Relaxed crystal structures

SbTe2Se6 (C2/m), relaxed in vdW-DF-cx:
{"group": "C2/m", "cell": {"a": 16.661, "b": 3.873, "c": 7.519, "beta": 100.43}, "sites": [["Sb", "2a", 0, 0, 0], ["Te", "4i", 0.3339, 0, 0.6667], ["Se", "4i", 0.1723, 0, 0.0655], ["Se", "4i", 0.1614, 0, 0.6052], ["Se", "4i", 0.494, 0, 0.2692]]}

BiTe2Se6 (C2/m), relaxed in vdW-DF-cx:
{"group": "C2/m", "cell": {"a": 16.683, "b": 3.914, "c": 7.52, "beta": 99.15}, "sites": [["Bi", "2a", 0, 0, 0], ["Te", "4i", 0.3337, 0, 0.6639], ["Se", "4i", 0.1773, 0, 0.0731], ["Se", "4i", 0.1614, 0, 0.6064], ["Se", "4i", 0.4959, 0, 0.2841]]}

BiTe2S6 (C2/m), relaxed in vdW-DF-cx:
{"group": "C2/m", "cell": {"a": 15.971, "b": 3.787, "c": 7.258, "beta": 98.64}, "sites": [["Bi", "2a", 0, 0, 0], ["Te", "4i", 0.3342, 0, 0.6625], ["S", "4i", 0.177, 0, 0.0841], ["S", "4i", 0.1625, 0, 0.5987], ["S", "4i", 0.4991, 0, 0.28]]}

AsTe2Se6 (C2/m), relaxed in vdW-DF-cx:
{"group": "C2/m", "cell": {"a": 16.467, "b": 3.793, "c": 7.413, "beta": 101.35}, "sites": [["As", "2a", 0, 0, 0], ["Te", "4i", 0.3377, 0, 0.6712], ["Se", "4i", 0.1659, 0, 0.0534], ["Se", "4i", 0.1582, 0, 0.6064], ["Se", "4i", 0.4929, 0, 0.2541]]}

SbTe2S6 (C2/m), relaxed in vdW-DF-cx:
{"group": "C2/m", "cell": {"a": 16.119, "b": 3.731, "c": 7.275, "beta": 100.68}, "sites": [["Sb", "2a", 0, 0, 0], ["Te", "4i", 0.3338, 0, 0.6663], ["S", "4i", 0.169, 0, 0.0729], ["S", "4i", 0.1653, 0, 0.5994], ["S", "4i", 0.496, 0, 0.2603]]}
